Relaxed structures from a DFT study of the bcc W(110) / 12.3 B atoms per nm² / bcc W(110) junction

They can include metastable forms and reference structures, such as a clean host or a free molecule. Learned potentials proposed many of the starting structures, and made any amorphous part.

The stack (B7W78), relaxed in r2SCAN under constraints:
85
Lattice="7.7624 0 0 2.5875 7.3185 0 0 0 35" pbc="T T F"
W 3.881 0 6.5
W 1.294 0.915 6.5
W 6.469 1.83 6.5
W 3.881 2.744 6.5
W 1.294 3.659 6.5
W 6.469 4.574 6.5
W 3.881 5.489 6.5
W 9.056 6.404 6.5
W 0 0 8.741
W 5.175 0.915 8.741
W 2.587 1.83 8.741
W 7.762 2.744 8.741
W 5.175 3.659 8.741
W 2.587 4.574 8.741
W 7.762 5.489 8.741
W 5.175 6.404 8.741
W 3.889 0.001 10.993
W 1.305 0.932 10.965
W 6.472 1.826 11.01
W 3.881 2.739 10.98
W 9.043 3.661 10.997
W 6.471 4.573 10.988
W 3.88 5.488 10.956
W 9.036 6.394 10.971
W 2.628 7.263 13.112
W 5.133 3.732 13.176
W 2.603 4.524 13.188
W 5.185 6.397 13.198
W 5.162 0.971 13.28
W 2.588 1.84 13.256
W 7.748 2.753 13.315
W 7.754 5.512 13.317
B 1.521 0.511 14.737
B 6.005 2.452 14.739
B 9.489 5.959 14.716
W 3.631 0.084 15.586
W 7.158 0.801 15.578
W 3.883 2.817 15.587
W 9.09 3.796 15.582
W 6.322 4.532 15.585
W 3.808 5.615 15.585
B 8.011 6.006 15.583
B 1.516 0.533 16.43
B 6.007 2.449 16.424
B 9.489 5.964 16.45
W 7.75 2.75 17.843
W 7.753 5.507 17.845
W 5.164 0.968 17.88
W 2.591 1.841 17.912
W 5.134 3.731 17.986
W 2.604 4.527 17.977
W 5.182 6.398 17.964
W 2.627 7.263 18.053
W 3.892 0.002 20.174
W 1.308 0.933 20.202
W 6.475 1.827 20.157
W 3.885 2.74 20.186
W 9.046 3.662 20.17
W 6.474 4.574 20.177
W 3.885 5.487 20.212
W 9.039 6.396 20.197
W 7.762 0.004 22.424
W 5.181 0.916 22.416
W 2.593 1.834 22.42
W 7.762 2.742 22.419
W 5.182 3.657 22.418
W 2.588 4.573 22.418
W 7.764 5.488 22.423
W 5.181 6.406 22.419
W 3.884 0 24.666
W 1.297 0.915 24.666
W 6.472 1.83 24.666
W 3.884 2.745 24.666
W 1.297 3.66 24.666
W 6.472 4.574 24.666
W 3.884 5.489 24.666
W 9.059 6.404 24.666
W 0.003 0 26.907
W 5.178 0.915 26.907
W 2.591 1.83 26.907
W 7.766 2.745 26.907
W 5.178 3.66 26.907
W 2.591 4.574 26.907
W 7.766 5.489 26.907
W 5.178 6.404 26.907

The stack (B7W78), relaxed in r2SCAN under constraints:
85
Lattice="7.7624 0 0 2.5875 7.3185 0 0 0 35" pbc="T T F"
W 3.881 0 6.5
W 1.294 0.915 6.5
W 6.469 1.83 6.5
W 3.881 2.744 6.5
W 1.294 3.659 6.5
W 6.469 4.574 6.5
W 3.881 5.489 6.5
W 9.056 6.404 6.5
W 0 0 8.741
W 5.175 0.915 8.741
W 2.587 1.83 8.741
W 7.762 2.744 8.741
W 5.175 3.659 8.741
W 2.587 4.574 8.741
W 7.762 5.489 8.741
W 5.175 6.404 8.741
W 1.308 0.916 10.998
W 6.48 1.846 10.965
W 3.879 2.741 11.008
W 9.048 3.651 10.992
W 6.459 4.579 11.004
W 3.879 5.484 10.971
W 9.054 6.401 10.957
W 6.458 7.312 10.974
W 5.231 0.895 13.122
W 2.542 4.618 13.185
W 7.767 5.475 13.217
W 2.62 7.271 13.151
W 2.59 1.859 13.302
W 7.746 2.753 13.278
W 5.119 3.708 13.258
W 5.172 6.433 13.313
B 6.81 1.204 14.684
B 6.844 7.043 14.721
B 3.442 3.297 14.764
W 1.017 0.936 15.607
B 7.155 2.612 15.569
W 1.333 3.72 15.581
W 6.474 4.754 15.578
W 3.73 5.426 15.58
W 8.933 6.545 15.593
B 5.376 6.925 15.568
W 5.042 2.034 15.676
B 3.395 3.356 16.446
B 6.854 7.047 16.424
W 7.628 2.781 17.819
W 5.101 6.486 17.814
W 7.677 0.035 17.933
W 2.496 1.92 17.873
W 5.054 3.755 17.926
W 7.699 5.497 17.947
W 2.468 4.684 17.976
W 5.11 0.917 18.068
W 1.213 0.97 20.143
W 3.787 0.046 20.183
W 6.393 1.899 20.185
W 3.788 2.801 20.166
W 8.958 3.7 20.159
W 6.376 4.632 20.158
W 3.793 5.552 20.177
W 8.977 6.453 20.198
W 7.677 0.059 22.406
W 5.086 0.973 22.412
W 2.5 1.884 22.402
W 7.676 2.799 22.403
W 5.085 3.713 22.407
W 2.501 4.626 22.405
W 7.676 5.542 22.407
W 5.084 6.457 22.406
W 3.795 0.055 24.653
W 1.207 0.97 24.653
W 6.382 1.885 24.653
W 3.795 2.8 24.653
W 8.97 3.715 24.653
W 6.382 4.629 24.653
W 3.795 5.544 24.653
W 8.97 6.459 24.653
W 7.676 0.055 26.894
W 5.088 0.97 26.894
W 2.501 1.885 26.894
W 7.676 2.8 26.894
W 5.088 3.715 26.894
W 2.501 4.629 26.894
W 7.676 5.544 26.894
W 5.088 6.459 26.894

The stack (B7W78), relaxed in r2SCAN under constraints:
85
Lattice="7.7624 0 0 2.5875 7.3185 0 0 0 35" pbc="T T F"
W 3.881 0 6.5
W 1.294 0.915 6.5
W 6.469 1.83 6.5
W 3.881 2.744 6.5
W 1.294 3.659 6.5
W 6.469 4.574 6.5
W 3.881 5.489 6.5
W 9.056 6.404 6.5
W 0 0 8.741
W 5.175 0.915 8.741
W 2.587 1.83 8.741
W 7.762 2.744 8.741
W 5.175 3.659 8.741
W 2.587 4.574 8.741
W 7.762 5.489 8.741
W 5.175 6.404 8.741
W 1.298 0.914 10.984
W 6.472 1.826 10.973
W 3.879 2.747 10.973
W 1.3 3.659 10.993
W 6.469 4.581 10.977
W 3.883 5.491 10.991
W 9.054 6.395 10.975
W 6.465 7.316 10.994
W 5.143 0.976 13.165
W 7.716 2.805 13.167
W 5.181 3.658 13.219
W 2.622 4.525 13.215
W 5.211 6.356 13.237
W 2.598 7.28 13.234
W 2.568 1.787 13.304
W 7.814 5.507 13.286
B 0.839 1.402 14.681
B 8.735 7.037 14.792
B 2.296 1.42 15.531
W 6.484 1.801 15.544
W 3.983 2.796 15.537
W 1.303 3.612 15.545
W 6.373 4.491 15.537
W 3.904 5.447 15.525
B 8.137 5.665 15.525
B 2.59 7.264 15.514
W 6.571 7.277 15.54
B 9.601 5.8 16.285
B 0.817 1.369 16.372
W 2.588 1.748 17.752
W 5.205 3.615 17.848
W 7.828 5.473 17.774
W 5.222 6.321 17.819
W 2.602 7.256 17.832
W 5.179 0.907 17.855
W 7.734 2.773 17.903
W 2.664 4.455 17.893
W 1.32 0.867 20.078
W 6.493 1.777 20.093
W 3.909 2.69 20.094
W 1.323 3.607 20.087
W 6.493 4.538 20.091
W 3.912 5.446 20.088
W 9.08 6.35 20.089
W 6.493 7.271 20.066
W 5.2 0.864 22.32
W 2.613 1.781 22.318
W 7.787 2.697 22.321
W 5.201 3.612 22.319
W 2.615 4.528 22.324
W 7.788 5.443 22.317
W 5.201 6.361 22.316
W 2.614 7.271 22.324
W 1.319 0.869 24.567
W 6.494 1.784 24.567
W 3.906 2.698 24.567
W 1.319 3.613 24.567
W 6.494 4.528 24.567
W 3.906 5.443 24.567
W 9.081 6.358 24.567
W 6.494 7.272 24.567
W 5.2 0.869 26.808
W 2.613 1.784 26.808
W 7.788 2.698 26.808
W 5.2 3.613 26.808
W 2.613 4.528 26.808
W 7.788 5.443 26.808
W 5.2 6.358 26.808
W 2.613 7.272 26.808

The stack (B7W78), relaxed in r2SCAN under constraints:
85
Lattice="7.7624 0 0 2.5875 7.3185 0 0 0 35" pbc="T T F"
W 3.881 0 6.5
W 1.294 0.915 6.5
W 6.469 1.83 6.5
W 3.881 2.744 6.5
W 1.294 3.659 6.5
W 6.469 4.574 6.5
W 3.881 5.489 6.5
W 9.056 6.404 6.5
W 0 0 8.741
W 5.175 0.915 8.741
W 2.587 1.83 8.741
W 7.762 2.744 8.741
W 5.175 3.659 8.741
W 2.587 4.574 8.741
W 7.762 5.489 8.741
W 5.175 6.404 8.741
W 1.289 0.916 11
W 6.474 1.829 10.989
W 3.886 2.741 10.978
W 1.3 3.654 10.965
W 6.47 4.565 10.98
W 3.885 5.502 10.983
W 9.065 6.409 10.983
W 6.469 7.312 10.985
W 7.828 5.376 13.134
W 2.533 1.905 13.171
W 5.126 3.722 13.174
W 2.608 4.576 13.232
W 2.588 7.275 13.249
W 5.163 0.887 13.257
W 7.725 2.699 13.328
W 5.21 6.426 13.301
B 5.992 2.337 14.729
B 7.071 6.613 14.727
B 3.527 0.698 14.764
W 6.455 4.558 15.534
W 9.093 6.429 15.546
W 1.38 0.931 15.563
B 7.44 2.354 15.577
W 3.95 2.719 15.573
W 1.372 3.792 15.565
W 3.763 5.463 15.567
B 5.617 6.618 15.639
B 5.983 2.335 16.42
B 3.464 0.731 16.493
W 7.706 0.067 17.831
W 7.694 2.825 17.801
W 5.152 6.5 17.84
W 5.112 1 17.942
W 5.086 3.795 17.925
W 2.549 4.672 17.881
W 7.747 5.568 17.857
W 2.479 2.003 17.966
W 3.817 0.098 20.139
W 1.222 1.014 20.12
W 6.414 1.932 20.129
W 8.991 3.77 20.134
W 6.418 4.679 20.111
W 3.819 5.598 20.132
W 8.999 6.502 20.118
W 3.821 2.855 20.157
W 7.699 0.105 22.364
W 5.116 1.017 22.369
W 2.523 1.934 22.367
W 7.701 2.851 22.361
W 5.117 3.765 22.369
W 2.524 4.68 22.364
W 7.701 5.595 22.36
W 5.113 6.508 22.363
W 3.819 0.105 24.611
W 1.232 1.019 24.611
W 6.407 1.934 24.611
W 3.819 2.849 24.611
W 8.994 3.764 24.611
W 6.407 4.679 24.611
W 3.819 5.594 24.611
W 8.994 6.508 24.611
W 7.701 0.105 26.852
W 5.113 1.019 26.852
W 2.526 1.934 26.852
W 7.701 2.849 26.852
W 5.113 3.764 26.852
W 2.526 4.679 26.852
W 7.701 5.594 26.852
W 5.113 6.508 26.852

The stack (B7W78), relaxed in r2SCAN under constraints:
85
Lattice="7.7624 0 0 2.5875 7.3185 0 0 0 35" pbc="T T F"
W 3.881 0 6.5
W 1.294 0.915 6.5
W 6.469 1.83 6.5
W 3.881 2.744 6.5
W 1.294 3.659 6.5
W 6.469 4.574 6.5
W 3.881 5.489 6.5
W 9.056 6.404 6.5
W 0 0 8.741
W 5.175 0.915 8.741
W 2.587 1.83 8.741
W 7.762 2.744 8.741
W 5.175 3.659 8.741
W 2.587 4.574 8.741
W 7.762 5.489 8.741
W 5.175 6.404 8.741
W 1.297 0.908 10.997
W 6.482 1.835 10.985
W 3.885 2.738 10.956
W 9.041 3.653 10.982
W 6.473 4.58 11.005
W 3.884 5.493 10.968
W 9.053 6.406 10.993
W 6.461 7.309 10.984
W 2.645 4.495 13.133
W 5.161 0.952 13.167
W 2.555 1.861 13.197
W 5.149 3.714 13.177
W 2.622 7.262 13.222
W 7.75 2.721 13.319
W 7.81 5.483 13.272
W 5.212 6.412 13.346
B 9.479 5.761 14.63
B 5.984 2.321 14.733
B 3.648 0.54 14.752
W 6.257 0.213 15.62
W 1.429 0.946 15.6
B 7.458 2.283 15.613
W 3.909 2.677 15.589
W 1.349 3.815 15.594
W 6.404 4.428 15.595
W 3.626 5.522 15.611
B 5.618 6.517 15.61
B 3.662 0.551 16.449
B 5.97 2.386 16.483
W 7.765 0.044 17.946
W 7.726 2.81 17.867
W 2.534 4.648 17.931
W 7.746 5.563 17.876
W 5.163 6.473 17.859
W 5.141 1.006 18.038
W 2.541 1.946 17.959
W 5.077 3.786 17.989
W 3.831 0.079 20.194
W 1.256 0.991 20.164
W 6.444 1.926 20.195
W 3.833 2.838 20.202
W 9.011 3.743 20.177
W 6.44 4.664 20.153
W 3.839 5.572 20.191
W 9.017 6.484 20.162
W 7.721 0.088 22.411
W 5.139 0.999 22.42
W 2.547 1.917 22.418
W 7.726 2.834 22.412
W 5.139 3.748 22.416
W 2.545 4.665 22.412
W 7.724 5.577 22.411
W 5.134 6.487 22.412
W 3.842 0.087 24.661
W 1.255 1.002 24.661
W 6.43 1.917 24.661
W 3.842 2.832 24.661
W 9.017 3.746 24.661
W 6.43 4.661 24.661
W 3.842 5.576 24.661
W 9.017 6.491 24.661
W 7.724 0.087 26.902
W 5.136 1.002 26.902
W 2.549 1.917 26.902
W 7.724 2.832 26.902
W 5.136 3.746 26.902
W 2.549 4.661 26.902
W 7.724 5.576 26.902
W 5.136 6.491 26.902

The stack (B7W78), relaxed in r2SCAN under constraints:
85
Lattice="7.7624 0 0 2.5875 7.3185 0 0 0 35" pbc="T T F"
W 3.881 0 6.5
W 1.294 0.915 6.5
W 6.469 1.83 6.5
W 3.881 2.744 6.5
W 1.294 3.659 6.5
W 6.469 4.574 6.5
W 3.881 5.489 6.5
W 9.056 6.404 6.5
W 0 0 8.741
W 5.175 0.915 8.741
W 2.587 1.83 8.741
W 7.762 2.744 8.741
W 5.175 3.659 8.741
W 2.587 4.574 8.741
W 7.762 5.489 8.741
W 5.175 6.404 8.741
W 1.291 0.918 11.008
W 6.485 1.835 10.973
W 3.878 2.752 10.957
W 1.293 3.653 10.978
W 6.47 4.568 10.995
W 3.884 5.503 11
W 9.058 6.398 10.986
W 6.459 7.305 10.965
W 5.142 0.968 13.076
W 2.602 1.843 13.22
W 5.154 3.691 13.205
W 2.613 4.523 13.173
W 7.777 5.458 13.223
W 7.761 2.717 13.329
W 5.236 6.416 13.328
W 2.593 7.272 13.291
B 6.019 2.146 14.723
B 9.349 5.868 14.722
W 1.634 0.904 15.572
B 7.516 2.255 15.571
W 3.947 2.678 15.577
W 1.374 3.767 15.574
W 6.398 4.446 15.573
W 3.725 5.41 15.575
B 5.594 6.485 15.572
W 7.615 7.223 15.565
B 10.084 7.185 15.568
B 6.021 2.142 16.421
B 9.347 5.873 16.422
W 7.767 2.722 17.809
W 5.231 6.412 17.81
W 2.596 7.276 17.846
W 2.609 1.842 17.919
W 5.155 3.69 17.935
W 7.777 5.462 17.915
W 2.615 4.525 17.968
W 5.151 0.966 18.068
W 1.293 0.918 20.136
W 6.473 4.569 20.149
W 3.889 5.506 20.146
W 6.486 1.835 20.171
W 3.879 2.753 20.189
W 1.296 3.655 20.168
W 9.062 6.397 20.162
W 6.463 7.308 20.179
W 0.004 0.002 22.392
W 5.182 0.915 22.402
W 2.589 1.828 22.396
W 7.771 2.748 22.397
W 5.178 3.662 22.395
W 2.591 4.579 22.396
W 7.766 5.491 22.4
W 5.177 6.405 22.392
W 3.885 0.002 24.643
W 1.297 0.917 24.643
W 6.472 1.832 24.643
W 3.885 2.746 24.643
W 1.297 3.661 24.643
W 6.472 4.576 24.643
W 3.885 5.491 24.643
W 9.06 6.406 24.643
W 0.004 0.002 26.884
W 5.179 0.917 26.884
W 2.591 1.832 26.884
W 7.766 2.746 26.884
W 5.179 3.661 26.884
W 2.591 4.576 26.884
W 7.766 5.491 26.884
W 5.179 6.406 26.884

The stack (B7W79), relaxed in r2SCAN under constraints:
86
Lattice="7.7624 0 0 2.5875 7.3185 0 0 0 35" pbc="T T F"
W 3.881 0 6.5
W 1.294 0.915 6.5
W 6.469 1.83 6.5
W 3.881 2.744 6.5
W 1.294 3.659 6.5
W 6.469 4.574 6.5
W 3.881 5.489 6.5
W 9.056 6.404 6.5
W 0 0 8.741
W 5.175 0.915 8.741
W 2.587 1.83 8.741
W 7.762 2.744 8.741
W 5.175 3.659 8.741
W 2.587 4.574 8.741
W 7.762 5.489 8.741
W 5.175 6.404 8.741
W 3.88 0.004 10.995
W 1.29 0.911 10.986
W 6.468 1.835 10.999
W 3.883 2.742 10.973
W 9.045 3.651 10.971
W 6.473 4.577 10.994
W 3.89 5.494 10.969
W 9.052 6.406 10.968
W 2.522 1.895 13.185
W 5.149 3.734 13.18
W 2.575 4.592 13.178
W 7.829 5.417 13.174
W 2.633 7.236 13.173
W 5.202 0.894 13.267
W 7.709 2.698 13.356
W 5.224 6.457 13.35
B 3.545 3.232 14.722
B 6.864 1.089 14.766
B 7.008 6.735 14.752
W 1.084 0.726 15.632
W 3.516 1.222 15.628
W 5.6 2.602 15.625
W 1.431 3.515 15.628
W 6.751 4.725 15.635
W 3.789 5.232 15.63
W 9.101 6.32 15.633
B 5.464 6.509 15.628
B 6.86 1.092 16.492
B 3.547 3.231 16.537
B 7.008 6.738 16.506
W 7.712 2.698 17.898
W 5.221 6.453 17.902
W 5.199 0.896 17.989
W 2.522 1.894 18.07
W 5.153 3.735 18.072
W 2.577 4.592 18.079
W 7.833 5.421 18.084
W 2.631 7.237 18.083
W 3.884 0.006 20.268
W 1.294 0.911 20.274
W 6.471 1.835 20.261
W 3.885 2.743 20.29
W 9.049 3.652 20.291
W 6.475 4.577 20.266
W 3.892 5.495 20.293
W 9.056 6.406 20.295
W 0.002 0.002 22.515
W 5.177 0.92 22.514
W 2.59 1.828 22.517
W 7.762 2.744 22.507
W 5.181 3.659 22.517
W 2.591 4.574 22.516
W 7.765 5.491 22.517
W 5.184 6.406 22.509
W 3.885 0.001 24.761
W 1.297 0.915 24.761
W 6.472 1.83 24.761
W 3.885 2.745 24.761
W 1.297 3.66 24.761
W 6.472 4.575 24.761
W 3.885 5.489 24.761
W 9.059 6.404 24.761
W 0.003 0.001 27.002
W 5.178 0.915 27.002
W 2.591 1.83 27.002
W 7.766 2.745 27.002
W 5.178 3.66 27.002
W 2.591 4.575 27.002
W 7.766 5.489 27.002
W 5.178 6.404 27.002

The stack (B7W78), relaxed in r2SCAN under constraints:
85
Lattice="7.7624 0 0 2.5875 7.3185 0 0 0 35" pbc="T T F"
W 3.881 0 6.5
W 1.294 0.915 6.5
W 6.469 1.83 6.5
W 3.881 2.744 6.5
W 1.294 3.659 6.5
W 6.469 4.574 6.5
W 3.881 5.489 6.5
W 9.056 6.404 6.5
W 0 0 8.741
W 5.175 0.915 8.741
W 2.587 1.83 8.741
W 7.762 2.744 8.741
W 5.175 3.659 8.741
W 2.587 4.574 8.741
W 7.762 5.489 8.741
W 5.175 6.404 8.741
W 1.295 0.928 10.988
W 6.475 1.824 10.999
W 3.893 2.73 10.973
W 1.296 3.657 10.967
W 6.476 4.574 10.983
W 3.877 5.507 10.969
W 9.049 6.411 10.992
W 6.467 7.314 10.982
W 2.59 1.828 13.233
W 5.132 3.728 13.153
W 2.618 4.522 13.154
W 7.752 5.484 13.229
W 5.175 6.413 13.234
W 5.153 0.921 13.286
W 7.766 2.739 13.285
W 2.611 7.27 13.27
B 6.059 2.404 14.678
B 9.43 5.854 14.69
W 1.38 1.002 15.537
B 5.584 0.979 15.532
B 7.534 2.541 15.533
W 3.929 2.739 15.536
W 1.442 3.844 15.536
W 6.414 4.552 15.537
W 3.85 5.512 15.537
W 6.333 7.219 15.538
B 9.792 7.269 15.53
B 6.059 2.405 16.391
B 9.423 5.858 16.377
W 5.151 0.919 17.777
W 2.592 1.832 17.833
W 7.766 2.745 17.781
W 7.753 5.485 17.838
W 5.169 6.415 17.833
W 2.609 7.279 17.79
W 5.132 3.729 17.915
W 2.617 4.526 17.913
W 3.879 0 20.088
W 1.292 0.93 20.083
W 6.474 1.826 20.072
W 3.889 2.731 20.098
W 1.294 3.658 20.104
W 6.474 4.576 20.087
W 3.875 5.51 20.101
W 9.047 6.413 20.078
W 7.759 0.006 22.322
W 5.177 0.916 22.323
W 2.585 1.83 22.327
W 7.758 2.747 22.323
W 5.175 3.661 22.323
W 2.586 4.577 22.321
W 7.762 5.493 22.327
W 5.175 6.406 22.318
W 3.881 0.004 24.57
W 1.293 0.918 24.57
W 6.468 1.833 24.57
W 3.881 2.748 24.57
W 9.056 3.663 24.57
W 6.468 4.578 24.57
W 3.881 5.492 24.57
W 9.056 6.407 24.57
W 7.762 0.004 26.81
W 5.175 0.918 26.81
W 2.587 1.833 26.81
W 7.762 2.748 26.81
W 5.175 3.663 26.81
W 2.587 4.578 26.81
W 7.762 5.492 26.81
W 5.175 6.407 26.81

The stack (B7W78), relaxed in r2SCAN under constraints:
85
Lattice="7.7624 0 0 2.5875 7.3185 0 0 0 35" pbc="T T F"
W 3.881 0 6.5
W 1.294 0.915 6.5
W 6.469 1.83 6.5
W 3.881 2.744 6.5
W 1.294 3.659 6.5
W 6.469 4.574 6.5
W 3.881 5.489 6.5
W 9.056 6.404 6.5
W 0 0 8.741
W 5.175 0.915 8.741
W 2.587 1.83 8.741
W 7.762 2.744 8.741
W 5.175 3.659 8.741
W 2.587 4.574 8.741
W 7.762 5.489 8.741
W 5.175 6.404 8.741
W 3.876 0 10.976
W 1.303 0.931 11.007
W 6.469 1.831 10.992
W 3.869 2.746 10.985
W 9.05 3.651 10.998
W 6.474 4.579 10.98
W 3.881 5.493 10.962
W 9.065 6.393 10.966
W 5.151 3.747 13.148
W 5.166 0.908 13.154
W 2.57 4.564 13.225
W 7.789 5.511 13.206
W 5.168 6.415 13.234
W 2.623 7.255 13.16
W 2.634 1.843 13.311
W 7.743 2.749 13.315
B 6.787 1.188 14.678
B 5.482 6.802 15.432
W 5.039 2.429 15.475
B 7.301 2.63 15.542
W 6.527 4.787 15.53
W 3.797 5.333 15.536
W 1.153 0.911 15.596
W 1.424 3.762 15.578
W 9.034 6.473 15.57
B 3.365 0.927 16.206
B 6.921 6.833 16.3
B 6.749 1.236 16.406
B 3.385 3.426 16.517
W 7.612 2.818 17.811
W 5.121 6.511 17.81
W 5.059 0.953 17.876
W 2.44 2.003 17.949
W 7.718 0.028 17.994
W 5.036 3.812 17.963
W 2.457 4.729 18.023
W 7.709 5.524 17.967
W 3.782 0.101 20.157
W 1.204 1.019 20.157
W 6.37 1.93 20.154
W 3.796 2.842 20.178
W 8.946 3.754 20.195
W 6.377 4.676 20.164
W 3.804 5.596 20.188
W 8.958 6.513 20.197
W 7.666 0.101 22.411
W 5.079 1.019 22.415
W 2.491 1.928 22.414
W 7.665 2.841 22.409
W 5.082 3.758 22.412
W 2.494 4.672 22.414
W 7.664 5.591 22.413
W 5.082 6.506 22.408
W 3.788 0.102 24.657
W 1.201 1.017 24.657
W 6.376 1.932 24.657
W 3.788 2.847 24.657
W 8.963 3.762 24.657
W 6.376 4.676 24.657
W 3.788 5.591 24.657
W 8.963 6.506 24.657
W 7.669 0.102 26.898
W 5.082 1.017 26.898
W 2.494 1.932 26.898
W 7.669 2.847 26.898
W 5.082 3.762 26.898
W 2.494 4.676 26.898
W 7.669 5.591 26.898
W 5.082 6.506 26.898

The stack (B7W78), relaxed in r2SCAN under constraints:
85
Lattice="7.7624 0 0 2.5875 7.3185 0 0 0 35" pbc="T T F"
W 3.881 0 6.5
W 1.294 0.915 6.5
W 6.469 1.83 6.5
W 3.881 2.744 6.5
W 1.294 3.659 6.5
W 6.469 4.574 6.5
W 3.881 5.489 6.5
W 9.056 6.404 6.5
W 0 0 8.741
W 5.175 0.915 8.741
W 2.587 1.83 8.741
W 7.762 2.744 8.741
W 5.175 3.659 8.741
W 2.587 4.574 8.741
W 7.762 5.489 8.741
W 5.175 6.404 8.741
W 1.311 0.926 10.983
W 6.48 1.837 10.984
W 3.874 2.742 10.984
W 9.04 3.65 10.988
W 6.46 4.574 11.003
W 3.888 5.486 10.974
W 9.045 6.396 10.965
W 6.468 7.316 10.987
W 2.695 7.227 13.113
W 5.186 0.963 13.173
W 5.11 3.737 13.201
W 2.557 4.539 13.197
W 7.772 5.484 13.223
W 2.583 1.865 13.253
W 7.709 2.719 13.342
W 5.241 6.436 13.355
B 6.952 0.936 14.74
B 9.323 6.06 14.712
B 5.863 2.299 14.806
W 1.378 0.996 15.54
W 3.795 2.753 15.603
W 9.01 3.851 15.574
W 6.291 4.503 15.587
W 3.61 5.473 15.585
B 5.446 6.589 15.577
W 7.496 7.156 15.639
B 7.367 2.333 15.679
B 9.289 5.981 16.395
B 5.847 2.378 16.526
W 7.647 0.079 17.843
W 5.096 6.537 17.786
W 2.474 1.956 17.902
W 7.637 2.838 17.865
W 7.673 5.575 17.905
W 5.013 3.842 17.981
W 2.474 4.642 17.966
W 5.017 1.071 18.071
W 1.161 1.03 20.127
W 3.746 0.109 20.179
W 6.348 1.959 20.18
W 3.739 2.87 20.196
W 8.932 3.774 20.177
W 6.344 4.699 20.161
W 3.759 5.628 20.155
W 8.938 6.523 20.159
W 7.637 0.127 22.396
W 5.05 1.034 22.407
W 2.46 1.947 22.403
W 7.642 2.869 22.4
W 5.048 3.784 22.404
W 2.462 4.701 22.402
W 7.64 5.615 22.405
W 5.047 6.527 22.397
W 3.755 0.124 24.649
W 1.168 1.038 24.649
W 6.343 1.953 24.649
W 3.755 2.868 24.649
W 8.93 3.783 24.649
W 6.343 4.698 24.649
W 3.755 5.612 24.649
W 8.93 6.527 24.649
W 7.636 0.124 26.889
W 5.049 1.038 26.889
W 2.461 1.953 26.889
W 7.636 2.868 26.889
W 5.049 3.783 26.889
W 2.461 4.698 26.889
W 7.636 5.612 26.889
W 5.049 6.527 26.889

The stack (B7W79), relaxed in r2SCAN under constraints:
86
Lattice="7.7624 0 0 2.5875 7.3185 0 0 0 35" pbc="T T F"
W 3.881 0 6.5
W 1.294 0.915 6.5
W 6.469 1.83 6.5
W 3.881 2.744 6.5
W 1.294 3.659 6.5
W 6.469 4.574 6.5
W 3.881 5.489 6.5
W 9.056 6.404 6.5
W 0 0 8.741
W 5.175 0.915 8.741
W 2.587 1.83 8.741
W 7.762 2.744 8.741
W 5.175 3.659 8.741
W 2.587 4.574 8.741
W 7.762 5.489 8.741
W 5.175 6.404 8.741
W 3.872 0.004 10.989
W 1.305 0.922 10.995
W 6.469 1.833 10.988
W 3.874 2.743 10.995
W 9.05 3.653 11
W 6.469 4.58 10.984
W 3.889 5.488 10.967
W 9.06 6.413 10.954
W 5.204 0.885 13.199
W 5.128 3.673 13.197
W 2.545 4.636 13.177
W 7.778 5.521 13.195
W 2.63 7.273 13.175
W 7.753 2.718 13.264
W 5.181 6.419 13.251
W 2.608 1.828 13.353
B 6.813 1.206 14.711
B 3.477 3.35 14.757
W 6.689 4.585 15.316
W 4.031 5.302 15.528
B 7.357 2.547 15.628
W 1.402 3.783 15.567
W 1.01 0.904 15.671
B 2.867 2.037 15.719
W 5.158 2.272 15.688
W 8.861 6.611 15.666
W 6.256 7.291 15.674
B 3.363 3.472 16.594
B 2.949 6.533 16.801
B 5.68 5.507 16.856
W 7.42 2.987 17.913
W 2.239 2.105 18.024
W 2.237 4.882 18.038
W 4.775 1.12 18.108
W 7.435 5.739 18.057
W 4.856 3.917 18.153
W 4.664 6.754 18.156
W 7.257 0.407 18.26
W 3.505 3.029 20.332
W 8.682 3.934 20.308
W 6.11 4.86 20.341
W 3.504 0.282 20.355
W 0.922 1.226 20.362
W 6.084 2.136 20.36
W 3.491 5.772 20.368
W 8.668 6.676 20.384
W 7.381 0.29 22.587
W 4.795 1.205 22.585
W 2.209 2.118 22.584
W 7.384 3.035 22.578
W 4.796 3.947 22.586
W 2.208 4.853 22.585
W 7.383 5.77 22.588
W 4.794 6.689 22.586
W 3.503 0.289 24.831
W 0.915 1.203 24.831
W 6.09 2.118 24.831
W 3.503 3.033 24.831
W 8.678 3.948 24.831
W 6.09 4.863 24.831
W 3.503 5.777 24.831
W 8.678 6.692 24.831
W 7.384 0.289 27.072
W 4.797 1.203 27.072
W 2.209 2.118 27.072
W 7.384 3.033 27.072
W 4.797 3.948 27.072
W 2.209 4.863 27.072
W 7.384 5.777 27.072
W 4.797 6.692 27.072
